Relaxed surfaces of BaCu2O4 (P4/mnc)

Miller indices refer to the conventional cell with roughly a = 6.4 Å, c = 5.3 Å. A slab's termination, or an adsorbate's site, needn't be the most stable one. Unless it was free, the lattice is the bulk crystal's, which may come from another functional.

A (100) slab (4 Ba, 8 Cu and 16 O atoms), relaxed in r2SCAN:
28
Lattice="5.3178 0 0 0 6.4414 0 0 0 27.2063" pbc="T T F"
O 1.344 5.383 8.087
O 3.974 5.383 8.087
Cu 0 6.407 8.697
Cu 2.659 6.409 8.769
Ba 2.659 3.273 8.94
O 1.311 0.974 9.462
O 4.007 0.974 9.462
O 1.332 4.115 11.229
O 3.986 4.115 11.229
Ba 0 0.047 11.873
Cu 0 3.255 12.114
Cu 2.659 3.251 12.113
O 1.329 2.361 12.963
O 3.989 2.361 12.963
O 1.33 5.582 14.243
O 3.988 5.582 14.243
Cu 0 0.03 15.093
Cu 2.659 0.034 15.093
Ba 2.659 3.268 15.334
O 1.327 0.894 15.977
O 3.991 0.894 15.977
O 1.348 4.194 17.744
O 3.97 4.194 17.744
Ba 0 0.052 18.266
Cu 0 3.188 18.437
Cu 2.659 3.187 18.509
O 1.315 2.162 19.119
O 4.003 2.162 19.119

A (201) slab (8 Ba, 16 Cu and 32 O atoms), relaxed in r2SCAN with the first 28 atoms held:
56
Lattice="6.4414 0 0 0 12.4341 0 0 0 28.3112" pbc="T T F"
O 0.872 1.132 12.032
O 2.349 7.349 12.032
O 4.093 4.171 12.147
Ba 0 5.76 12.09
Cu 3.221 5.76 12.09
O 5.569 10.388 12.147
Cu 0 11.977 12.09
O 0.872 3.406 13.41
O 2.349 9.623 13.41
O 5.569 0.229 13.524
Cu 0 1.817 13.467
Ba 3.221 1.817 13.467
O 4.093 6.446 13.524
Cu 3.221 8.035 13.467
Cu 0 4.092 14.844
O 0.872 5.681 14.787
Ba 0 10.309 14.844
Cu 3.221 10.309 14.844
O 2.349 11.898 14.787
O 5.569 2.503 14.902
O 4.093 8.72 14.902
Cu 3.221 0.149 16.222
O 2.349 1.738 16.164
Cu 0 6.366 16.222
Ba 3.221 6.366 16.222
O 0.872 7.955 16.164
O 5.569 4.777 16.279
O 4.093 10.994 16.279
O 2.518 12.17 8.93
Ba 0.356 1.034 9.35
O 2.511 2.425 9.423
Cu 3.533 0.913 9.761
O 4.745 12.079 10.06
Ba 3.346 10.039 10.609
Cu 3.32 3.456 10.678
O 5.67 8.025 10.714
O 4.487 2.088 10.762
O 2.261 4.95 10.772
O 0.957 11.088 10.791
Cu 0.039 9.506 10.914
Ba 6.338 2.378 17.502
O 5.467 7.155 17.527
O 4.179 0.817 17.581
Cu 0.032 8.662 17.632
Cu 3.199 2.34 17.678
O 1.084 10.165 17.675
O 2.107 3.747 18.062
Ba 3.439 11.015 18.929
O 1.146 0.126 18.982
O 5.583 9.52 18.96
Cu 0.139 11.025 18.966
O 4.038 2.846 19.198
Cu 2.339 3.08 19.797
O 5.599 11.888 20.236
Cu 0.215 0.9 20.373
O 0.991 2.428 20.718
